Relaxed surfaces of BaAg5 (P6/mmm)

Miller indices refer to the conventional cell with roughly a = 5.8 Å, c = 4.6 Å. A slab's termination, or an adsorbate's site, needn't be the most stable one. Unless it was free, the lattice is the bulk crystal's, which may come from another functional.

A (11-21) slab (40 Ag and 8 Ba atoms), relaxed in RPBE:
48
Lattice="7.6472 0 0 -1.0424 15.2589 0 0 0 25.9518" pbc="T T F"
Ag -0.897 15.122 8.273
Ba 5.253 2.299 9.062
Ba 4.728 9.805 9.108
Ag 0.011 4.948 9.155
Ag 2.238 7.268 9.152
Ag -0.531 12.416 9.178
Ag 1.796 14.963 9.219
Ag 1.34 2.241 9.274
Ag 5.012 6.071 9.28
Ag 0.912 9.818 9.289
Ag 4.487 13.746 9.282
Ag 2.604 4.689 10.429
Ag 2.102 12.332 10.431
Ag 2.93 2.092 11.698
Ag 0.238 3.367 11.719
Ag 5.219 4.574 11.734
Ba -0.005 7.165 11.7
Ag 3.8 7.155 11.703
Ag 2.427 9.744 11.734
Ag -0.277 10.948 11.705
Ag 4.703 12.159 11.697
Ba -0.557 14.781 11.674
Ag 3.292 14.786 11.735
Ag 5.521 1.998 12.982
Ag 5.023 9.582 12.97
Ag 3.174 0.632 14.247
Ag 0.47 1.836 14.218
Ag 6.744 4.424 14.249
Ag 5.325 7.005 14.218
Ag 2.658 8.213 14.232
Ag 6.209 12.053 14.216
Ba 2.902 4.414 14.251
Ag -0.034 9.488 14.254
Ba 2.411 12.058 14.278
Ag 4.798 14.68 14.255
Ag 0.293 6.89 15.523
Ag -0.248 14.507 15.521
Ag 1.984 1.762 16.663
Ag 5.531 5.509 16.672
Ag 1.557 9.339 16.678
Ag 0.058 11.876 16.732
Ag 5.014 13.092 16.67
Ba 5.816 1.775 16.844
Ag 0.659 4.312 16.8
Ag 2.886 6.632 16.797
Ag 2.385 14.423 16.773
Ba 5.291 9.281 16.89
Ag 2.751 11.717 17.679

A (11-21) slab with H added as an adsorbate (40 Ag, 8 Ba and 1 H atoms), relaxed in RPBE with the first 25 atoms held:
49
Lattice="7.6472 0 0 -1.0424 15.2589 0 0 0 25.9518" pbc="T T F"
Ag -0.897 15.122 7.023
Ba 5.253 2.299 7.812
Ag 0.011 4.948 7.905
Ag 2.238 7.268 7.902
Ba 4.728 9.805 7.858
Ag -0.531 12.416 7.928
Ag 1.34 2.241 8.024
Ag 5.012 6.071 8.03
Ag 0.912 9.818 8.039
Ag 4.487 13.746 8.032
Ag 1.796 14.963 7.969
Ag 2.604 4.689 9.179
Ag 2.102 12.332 9.181
Ag 2.93 2.092 10.448
Ag 4.703 12.159 10.447
Ba -0.557 14.781 10.424
Ag 0.238 3.367 10.469
Ag 5.219 4.574 10.484
Ba -0.005 7.165 10.45
Ag 3.8 7.155 10.453
Ag 2.427 9.744 10.484
Ag -0.277 10.948 10.455
Ag 3.292 14.786 10.485
Ag 5.521 1.998 11.732
Ag 5.023 9.582 11.72
Ag 5.357 7.01 12.922
Ag 3.172 0.633 12.992
Ag 0.483 1.84 12.951
Ba 2.903 4.417 13.014
Ag 6.669 4.392 13.043
Ag 2.673 8.198 12.998
Ag -0.044 9.492 13.001
Ag 6.186 12.043 12.971
Ba 2.406 12.051 13.042
Ag 4.781 14.663 12.992
Ag 0.321 6.897 14.276
Ag -0.269 14.51 14.268
Ag 1.979 1.764 15.401
Ag 5.612 5.577 15.432
Ag 1.525 9.372 15.417
Ag 4.99 13.091 15.417
Ag 0.643 4.305 15.549
Ag 0.027 11.88 15.496
Ag 2.358 14.423 15.531
Ba 5.841 1.711 15.581
Ag 2.789 6.675 15.646
Ba 5.252 9.221 15.655
Ag 2.732 11.725 16.443
H 4.427 6.486 16.529

A (11-21) slab with H added as an adsorbate (40 Ag, 8 Ba and 1 H atoms), relaxed in RPBE with the first 25 atoms held:
49
Lattice="7.6472 0 0 -1.0424 15.2589 0 0 0 25.9518" pbc="T T F"
Ag -0.897 15.122 7.023
Ba 5.253 2.299 7.812
Ag 0.011 4.948 7.905
Ag 2.238 7.268 7.902
Ba 4.728 9.805 7.858
Ag -0.531 12.416 7.928
Ag 1.34 2.241 8.024
Ag 5.012 6.071 8.03
Ag 0.912 9.818 8.039
Ag 4.487 13.746 8.032
Ag 1.796 14.963 7.969
Ag 2.604 4.689 9.179
Ag 2.102 12.332 9.181
Ag 2.93 2.092 10.448
Ag 4.703 12.159 10.447
Ba -0.557 14.781 10.424
Ag 0.238 3.367 10.469
Ag 5.219 4.574 10.484
Ba -0.005 7.165 10.45
Ag 3.8 7.155 10.453
Ag 2.427 9.744 10.484
Ag -0.277 10.948 10.455
Ag 3.292 14.786 10.485
Ag 5.521 1.998 11.732
Ag 5.023 9.582 11.72
Ag 3.16 0.649 12.992
Ag 0.444 1.866 12.989
Ba 2.88 4.403 12.984
Ag 6.755 4.468 12.956
Ag 2.648 8.269 12.961
Ag -0.043 9.515 12.994
Ba 2.407 12.07 13.036
Ag 6.191 12.069 12.966
Ag 4.78 14.698 13.012
Ag 5.261 6.995 13.076
Ag 0.306 6.91 14.234
Ag -0.266 14.534 14.271
Ag 1.974 1.796 15.397
Ag 2.923 6.663 15.449
Ag 1.545 9.371 15.411
Ag 4.996 13.114 15.415
Ag 5.545 5.48 15.5
Ag 0.048 11.917 15.496
Ag 2.36 14.439 15.526
Ag 0.588 4.32 15.608
Ba 5.305 9.312 15.641
Ba 5.802 1.814 15.674
Ag 2.739 11.738 16.437
H 6.443 4.253 16.573

A (11-21) slab with H added as an adsorbate (40 Ag, 8 Ba and 1 H atoms), relaxed in RPBE with the first 25 atoms held:
49
Lattice="7.6472 0 0 -1.0424 15.2589 0 0 0 25.9518" pbc="T T F"
Ag -0.897 15.122 7.023
Ba 5.253 2.299 7.812
Ag 0.011 4.948 7.905
Ag 2.238 7.268 7.902
Ba 4.728 9.805 7.858
Ag -0.531 12.416 7.928
Ag 1.34 2.241 8.024
Ag 5.012 6.071 8.03
Ag 0.912 9.818 8.039
Ag 4.487 13.746 8.032
Ag 1.796 14.963 7.969
Ag 2.604 4.689 9.179
Ag 2.102 12.332 9.181
Ag 2.93 2.092 10.448
Ag 4.703 12.159 10.447
Ba -0.557 14.781 10.424
Ag 0.238 3.367 10.469
Ag 5.219 4.574 10.484
Ba -0.005 7.165 10.45
Ag 3.8 7.155 10.453
Ag 2.427 9.744 10.484
Ag -0.277 10.948 10.455
Ag 3.292 14.786 10.485
Ag 5.521 1.998 11.732
Ag 5.023 9.582 11.72
Ag 6.825 4.485 12.922
Ag 3.152 0.614 12.995
Ag 0.463 1.86 12.967
Ag 5.288 7.038 12.999
Ag 2.619 8.224 12.973
Ag -0.044 9.489 12.994
Ba 2.391 12.056 13.04
Ag 6.198 12.057 12.967
Ag 4.772 14.676 12.985
Ba 3.008 4.335 13.159
Ag -0.285 14.512 14.245
Ag 0.214 6.911 14.372
Ag 5.499 5.427 15.339
Ag 1.893 1.699 15.44
Ag 1.507 9.398 15.429
Ag 4.976 13.101 15.404
H 4.536 3.898 15.516
Ag 0.621 4.272 15.543
Ag 2.89 6.8 15.51
Ag 0.047 11.949 15.527
Ag 2.319 14.402 15.548
Ba 5.828 1.691 15.668
Ba 5.321 9.33 15.652
Ag 2.74 11.726 16.463
